Relaxed surfaces of AgBi5Ta4O18 (Cm)

Miller indices refer to the conventional cell with roughly a = 5.5 Å, b = 24.9 Å, c = 5.5 Å, beta = 90.2°. A slab's termination, or an adsorbate's site, needn't be the most stable one. Unless it was free, the lattice is the bulk crystal's, which may come from another functional.

A (010) slab (1 Ag, 5 Bi, 18 O and 4 Ta atoms), relaxed in r2SCAN with the first 10 atoms held:
28
Lattice="5.476 0 0 0.0024 5.519 0 0 0 25.8425" pbc="T T F"
O 4.482 2.65 11.4
O 0.999 5.261 11.395
Bi 4.202 0.294 12.512
Bi 1.163 3.077 12.45
O 0.061 1.507 13.732
O 2.646 4.291 13.742
O 2.799 1.507 13.765
O 5.384 4.291 13.755
Bi 1.464 0.294 14.984
Bi 3.901 3.077 15.046
Ag 4.111 0.083 7.502
O 3.634 2.446 7.541
Bi 1.6 3.015 7.527
O 1.796 5.129 7.557
O 0.303 1.497 9.143
O 5.244 4.188 9.103
Ta 4.149 2.674 9.555
O 2.382 3.606 9.594
Ta 1.421 5.487 9.578
O 3.015 0.949 9.809
O 1.648 2.696 15.999
O 3.827 5.369 16.006
Ta 1.405 2.701 17.832
Ta 4.061 5.449 17.834
O 5.472 1.298 17.961
O 5.455 4.054 18.022
O 2.722 1.296 18.268
O 2.729 4.054 18.296

A (010) slab (1 Ag, 5 Bi, 18 O and 4 Ta atoms), relaxed in r2SCAN:
28
Lattice="5.476 0 0 0.0024 5.519 0 0 0 27.5092" pbc="T T F"
O 0.441 1.373 7.548
O 5.061 4.137 7.531
Bi 4.494 0.317 8.545
Bi 0.968 3.075 8.582
O 4.797 2.614 9.945
O 0.627 5.361 9.967
O 2.87 1.119 11.415
O 2.619 3.868 11.49
Ta 4.088 2.638 11.695
Ta 1.368 5.448 11.691
O 0.17 1.366 12.234
O 5.448 4.021 12.252
O 3.728 2.547 13.755
Bi 1.264 2.871 13.755
O 1.782 5.254 13.755
Ag 4.095 5.465 13.755
O 0.17 1.366 15.276
O 5.448 4.021 15.257
Ta 4.088 2.638 15.815
Ta 1.368 5.448 15.818
O 2.619 3.868 16.019
O 2.87 1.119 16.094
O 0.627 5.361 17.542
O 4.797 2.614 17.565
Bi 0.968 3.075 18.927
Bi 4.494 0.317 18.965
O 0.441 1.373 19.961
O 5.061 4.137 19.978

A (11-1) slab (3 Ag, 15 Bi, 54 O and 12 Ta atoms), relaxed in r2SCAN with the first 28 atoms held:
84
Lattice="7.7764 0 0 -1.9289 12.7456 0 0 0 25.7072" pbc="T T F"
O -1.474 10.194 11.291
O 3.057 10.572 11.364
Bi 5.1 12.308 11.439
Ag 0.978 12.293 11.538
O 4.986 1.241 11.891
O 0.454 1.623 11.935
Bi 6.861 4.554 11.881
Bi 3.169 4.58 12.119
O 0.991 5.801 12.273
O 4.97 5.771 12.396
O 2.448 8.118 12.723
O -0.809 8.049 13.142
O 0.817 10.381 13.083
Ta -1.054 9.907 13.197
Ta 2.857 9.889 13.156
O -1.466 12.018 13.324
O 4.72 9.688 13.476
O 2.746 0.905 13.588
Ta 0.875 1.323 13.839
Ta 4.786 1.352 13.805
O 4.377 3.171 13.926
O 2.909 11.931 13.886
O 6.649 1.448 14.172
O 2.92 5.517 14.195
Bi 1.014 6.823 14.197
O 1.12 3.111 14.346
O 6.899 5.508 14.322
Bi 5.098 6.727 14.416
Bi 3.125 0.021 7.446
O 2.467 10.929 7.519
Ag 7.166 0.061 7.712
O -0.49 11.41 7.7
O 1.34 1.513 8.091
O 4.419 2.213 8.053
Bi -0.497 5.042 8.445
O 4.996 6.202 8.396
O 1.253 6.152 8.492
Bi 3.491 4.785 8.658
O 6.412 8.741 8.869
O 4.755 11.009 9.24
O 3.148 8.6 9.293
Ta -0.899 10.491 9.319
Ta 2.879 10.47 9.274
O 2.159 12.672 9.419
O 6.639 1.42 9.708
O 0.911 10.152 9.732
Ta 4.76 1.839 9.823
Ta 0.996 1.828 9.895
O 0.4 3.685 9.883
Bi 5.062 7.564 10.088
O -0.921 12.511 10.145
O 4.88 3.805 10.211
O -0.85 6.056 10.279
O 2.774 2.198 10.368
O 3.071 5.998 10.398
Bi 1.327 7.322 10.383
O 2.375 9.489 15.138
Bi 1.125 11.769 15.198
O -0.904 9.931 15.25
Ag 4.761 11.736 15.453
O 1.029 0.492 15.749
O 4.232 0.947 15.747
Bi 2.991 4.082 16.006
Bi 7.051 3.964 16.291
O 1.087 5.388 16.274
O 4.81 5.468 16.26
O 4.613 9.864 16.936
Ta 2.723 9.558 16.967
Ta -1.123 9.688 17.112
O 2.449 11.494 17.189
O 0.771 9.387 17.414
O 0.623 2.551 17.485
Ta 0.798 0.714 17.589
Ta 4.625 0.926 17.589
O 4.841 2.705 17.611
O 2.934 7.781 17.648
O 6.25 7.919 17.64
O 6.543 0.539 17.877
O -1.096 11.414 17.912
O 6.899 5.109 18.085
O 2.7 0.786 18.151
O 2.924 4.97 18.163
Bi 1.314 6.258 18.213
Bi 5.037 6.181 18.271

A (111) slab (3 Ag, 15 Bi, 54 O and 12 Ta atoms), relaxed in r2SCAN with the first 28 atoms held:
84
Lattice="7.773 0 0 1.9281 12.7458 0 0 0 25.8334" pbc="T T F"
Bi 5.222 5.078 11.293
O 8.816 8.766 11.333
Bi 1.106 5.109 11.498
O 2.955 6.369 11.548
O 6.968 6.373 11.456
O 6.66 10.585 11.565
O 4.929 12.669 11.909
O 4.51 8.665 11.959
Ta 4.736 10.526 11.996
Ta 8.66 10.499 12.015
O 4.732 2.015 12.209
O 2.765 10.867 12.26
O 8.251 12.594 12.395
O 6.888 3.819 12.536
Ta 2.808 1.941 12.639
Ta 6.732 1.961 12.665
O 0.837 1.537 12.787
O 2.581 3.727 13.164
O 5.04 6.064 13.375
O 1.027 6.04 13.464
Bi 3.294 7.348 13.61
Bi 6.951 7.256 13.796
O 8.328 10.066 13.836
O 4.935 10.686 13.913
Ag 6.755 12.299 14.31
O 3.007 1.21 14.418
O 6.4 1.825 14.531
Bi 2.971 12.263 14.541
Bi 5.195 5.623 7.421
Bi 1.362 5.465 7.512
O 2.953 6.807 7.51
O 7.014 6.741 7.598
O 2.751 11.178 7.65
O 6.614 0.447 7.899
O 2.991 3.969 8.009
O 6.649 11.17 8.016
O 6.346 3.932 8.109
O 4.678 9.162 8.062
Ta 4.664 10.99 8.225
Ta 8.666 11.129 8.234
O 2.712 0.404 8.33
O 8.648 9.248 8.311
O 0.804 2.464 8.439
Ta 6.693 2.148 8.706
Ta 2.751 2.245 8.831
O 4.689 2.1 9.083
O 1.147 6.392 9.448
O 4.888 6.352 9.41
Bi 3.157 7.797 9.446
Bi 7.235 7.916 9.411
O 4.39 10.917 10.034
O 8.818 11.369 10.058
Ag 0.974 0.193 10.41
O 6.896 1.814 10.56
Bi 4.838 0.112 10.719
O 2.46 2.422 10.679
Bi 1.468 4.432 15.224
O 3.124 5.826 15.315
O 6.936 5.798 15.473
O 2.76 9.991 15.513
Bi 5.088 4.308 15.625
O 4.779 8.124 15.623
O 8.833 12.109 15.675
O 8.275 8.174 15.946
Ta 8.648 10.068 15.854
O 0.89 1.475 16.127
Ta 4.753 10.011 16.095
O 4.33 12.031 16.205
O 6.648 10.501 16.251
O 3.141 3.196 16.398
Ta 6.778 1.378 16.49
Ta 2.871 1.301 16.64
O 4.785 0.712 16.655
O 6.416 3.133 16.932
O 1.364 5.667 17.236
Bi 3.383 6.91 17.151
Bi 7.357 6.738 17.294
O 4.949 5.582 17.363
O 4.424 9.81 17.849
O 8.749 10.394 17.764
O 6.866 0.453 18.195
Bi 7.161 11.824 18.153
O 2.619 0.916 18.369
Ag 2.997 11.794 18.413

A (13-1) slab (3 Ag, 15 Bi, 54 O and 12 Ta atoms), relaxed in r2SCAN with the first 32 atoms held:
84
Lattice="7.7764 0 0 1.9897 13.8802 0 0 0 25.8723" pbc="T T F"
O 2.97 13.268 10.977
O 6.665 1.123 11.167
O 4.91 6.191 11.258
O 1.113 6.128 11.368
Ta 0.928 1.492 11.499
Ta 4.793 1.455 11.524
O 2.444 10.685 11.53
O 6.976 11.027 11.704
O 2.791 1.483 11.878
O 0.519 3.207 12.118
O 6.367 8.294 12.331
Ag 4.897 12.633 12.348
Bi 9.019 12.675 12.258
O 5.038 3.033 12.506
O 3.109 8.111 12.715
O 6.839 5.386 13.026
O 3.042 5.343 13.146
O 4.986 0.284 13.156
Ta 6.776 9.876 13.238
O 0.454 0.638 13.304
Ta 2.864 9.881 13.282
O 4.736 10.368 13.304
Bi 4.932 6.642 13.39
O 8.638 9.593 13.49
Bi 1.241 6.488 13.574
O 2.453 11.875 13.988
Bi 6.861 3.469 14.063
Bi 3.169 3.428 14.299
O 6.828 11.636 14.504
O 4.736 13.371 14.694
O 0.991 4.559 14.785
O 4.97 4.496 14.895
O 4.944 1.182 7.37
O 2.746 2.871 7.466
O 6.854 3.151 7.695
Ag 8.803 13.867 7.765
O 6.534 12.257 7.938
Ta 4.89 3.058 8.072
O 2.913 12.783 8.116
Ta 0.998 3.117 8.158
Bi 3.357 0.066 8.304
O 4.474 4.816 8.408
O 2.427 9.956 8.903
O 1.118 4.703 8.973
O 7.012 9.71 9.315
O 2.972 7.252 9.544
O 1.084 1.933 9.56
Ta 2.874 11.666 9.58
O 7.034 7.044 9.652
Ta 6.783 11.523 9.68
O 4.628 2.515 9.801
O 4.77 11.383 9.874
O 8.623 12.045 9.875
Bi 5.433 8.237 10.147
Bi 1.403 8.552 10.127
Bi 3.086 5.315 10.318
O 6.304 13.675 10.273
Bi 7.078 5.172 10.731
O 6.524 8.695 15.026
Ta 6.823 13.695 15.021
Ta 2.883 13.509 15.08
O 2.996 9.419 15.263
O 8.637 13.836 15.453
O 4.313 1.589 15.584
O 2.943 6.625 15.818
O 1.097 1.368 16.075
Bi 5.29 11.327 16.196
O 2.981 3.733 16.554
O 6.975 3.666 16.593
Ta 2.932 8.228 16.628
O 2.967 12.391 16.618
Ta 6.758 8.367 16.813
O 6.264 13.056 16.836
Ag 8.845 11.298 16.913
Bi 1.05 4.824 17.02
O 6.885 6.493 16.998
Bi 5.054 4.693 17.089
O 8.895 8.342 17.211
O 4.767 8.385 17.328
O 6.93 10.21 17.375
Bi 3.216 1.745 17.474
Bi 7.344 1.785 17.588
O 5.007 2.786 18.11
O 1.096 2.999 18.346
